Relaxed structures from a DFT study of Ge on Ga's site next to a vacancy of Ga in GaN (P63mc)

They can include metastable forms, forms that only their symmetry keeps from distorting, and reference structures, such as a clean host or a free molecule. Many lattices were held, and may come from another functional. Learned potentials proposed many of the starting structures, and made any amorphous part.

A supercell with the defect (76 Ga, 1 Ge and 78 N atoms, charge -2), relaxed in r2SCAN:
155
Lattice="11.1438 -2.7574 5.1846 -1.592 -8.2721 10.3692 6.3679 -5.5148 -10.3692" pbc="T T T"
N 7.97 -6.439 -8.416
Ga 6.332 -7.324 -7.778
N 6.379 -7.362 -5.817
N 12.753 -7.36 -5.844
N 9.561 -7.35 -5.822
N 4.781 -4.592 -5.644
Ga 6.371 -9.185 -5.192
Ga 9.556 -9.187 -5.183
Ga 4.777 -6.394 -5.227
Ga 7.954 -6.427 -5.192
Ga 11.166 -6.442 -5.168
N 15.924 -9.345 -3.274
N 6.368 -9.203 -3.228
N 9.543 -9.198 -3.227
N 12.723 -9.195 -3.23
N 4.77 -6.467 -3.219
N 7.945 -6.436 -3.23
N 11.108 -6.446 -3.223
N 3.153 -3.66 -3.218
N 6.392 -3.664 -3.212
Ga 4.769 -4.598 -2.672
Ga 4.771 -10.113 -2.615
Ga 7.958 -10.115 -2.588
Ga 11.151 -10.103 -2.59
Ga 14.36 -10.067 -2.599
Ga 6.355 -7.356 -2.597
Ga 9.537 -7.353 -2.594
Ga 12.778 -7.339 -2.6
Ga 7.96 -4.593 -2.595
N 4.774 -4.596 -0.671
N 6.323 -12.845 -0.645
N 4.773 -10.161 -0.645
N 7.954 -10.114 -0.632
N 11.139 -10.111 -0.633
N 14.319 -10.115 -0.635
N 3.186 -7.364 -0.636
N 6.362 -7.368 -0.635
N 9.541 -7.357 -0.636
N 12.724 -7.353 -0.635
N 7.964 -4.602 -0.636
N 11.142 -4.596 -0.642
N 3.181 -1.822 -0.638
Ge 4.783 -11.945 0.044
Ga 7.957 -11.944 0.026
Ga 11.14 -11.948 0
Ga 14.326 -11.937 -0.012
Ga 6.37 -9.196 0.028
Ga 9.553 -9.189 0.007
Ga 12.746 -9.181 -0.004
Ga 14.361 -6.454 -0.044
Ga 4.774 -6.426 -0.011
Ga 7.954 -6.439 0.003
Ga 11.148 -6.44 -0.007
Ga 3.19 -3.678 -0.016
Ga 6.361 -3.682 -0.022
Ga 1.58 -0.932 0.014
N 4.955 -11.847 1.823
N 14.327 -11.955 1.948
N 4.778 -6.426 1.949
N 11.135 -6.433 1.95
N 3.193 -3.674 1.945
N 6.368 -3.678 1.933
N 9.556 -3.666 1.949
N 9.56 -14.707 1.955
N 7.992 -11.958 1.966
N 11.152 -11.95 1.951
N 3.186 -9.187 1.951
N 6.376 -9.16 1.967
N 9.551 -9.189 1.96
N 12.731 -9.192 1.959
N 1.604 -6.437 1.957
N 7.965 -6.422 1.953
Ga 6.338 -12.868 2.581
Ga 9.566 -12.871 2.604
Ga 12.738 -12.87 2.593
Ga 4.761 -10.139 2.582
Ga 7.952 -10.115 2.594
Ga 11.144 -10.11 2.596
Ga 14.328 -10.112 2.589
Ga 3.189 -7.363 2.592
Ga 6.373 -7.337 2.599
Ga 9.55 -7.346 2.6
Ga 12.733 -7.347 2.594
Ga 1.603 -4.599 2.592
Ga 4.779 -4.59 2.59
Ga 7.961 -4.584 2.589
Ga 11.145 -4.595 2.589
Ga 3.184 -1.835 2.594
Ga 6.372 -1.845 2.589
N 6.376 -12.863 4.535
N 12.743 -12.862 4.528
N 1.589 -10.099 4.548
N 4.785 -10.107 4.535
N 7.965 -10.108 4.548
N 11.144 -10.109 4.549
N 3.188 -7.354 4.549
N 4.779 -4.593 4.545
N 7.964 -4.574 4.525
N 11.154 -4.593 4.526
N 14.394 -15.588 4.556
N 9.566 -12.872 4.554
N 12.733 -7.354 4.552
N 6.375 -7.339 4.551
N 9.552 -7.341 4.553
N 1.6 -4.6 4.55
Ga 4.743 -11.968 5.16
Ga 7.961 -11.956 5.179
Ga 11.156 -11.954 5.205
Ga 14.31 -11.954 5.196
Ga 3.185 -9.207 5.174
Ga 6.365 -9.188 5.176
Ga 9.552 -9.184 5.19
Ga 12.737 -9.191 5.189
Ga 1.595 -6.437 5.183
Ga 4.778 -6.432 5.188
Ga 7.963 -6.405 5.204
Ga 11.146 -6.42 5.204
Ga 6.379 -3.67 5.195
Ga 12.739 -14.699 5.257
Ga 9.563 -3.678 5.256
N 12.6 -14.626 7.095
N 7.964 -11.949 7.136
N 11.135 -11.911 7.148
N 3.184 -9.193 7.137
N 6.361 -9.194 7.134
N 9.546 -9.174 7.142
N 11.172 -6.456 7.148
N 1.586 -6.439 7.142
N 4.765 -6.434 7.143
N 7.932 -6.447 7.148
Ga 9.565 -12.877 7.764
Ga 12.739 -12.913 7.77
Ga 1.587 -10.113 7.771
Ga 4.777 -10.116 7.776
Ga 7.958 -10.109 7.764
Ga 11.141 -10.096 7.774
Ga -0.011 -7.354 7.753
Ga 3.181 -7.359 7.775
Ga 6.363 -7.357 7.776
Ga 9.549 -7.324 7.765
N 4.774 -10.104 9.735
N 7.957 -10.11 9.722
N 11.142 -10.102 9.732
N 3.168 -7.352 9.73
N 6.36 -7.358 9.733
N 9.551 -7.348 9.727
Ga 7.963 -11.95 10.363
Ga 11.149 -11.954 10.355
Ga 3.183 -9.19 10.376
Ga 6.368 -9.192 10.37
Ga 9.549 -9.184 10.351
N 11.14 -11.941 12.315
N 6.376 -9.196 12.323
N 9.55 -9.189 12.305
Ga 7.968 -10.106 12.963
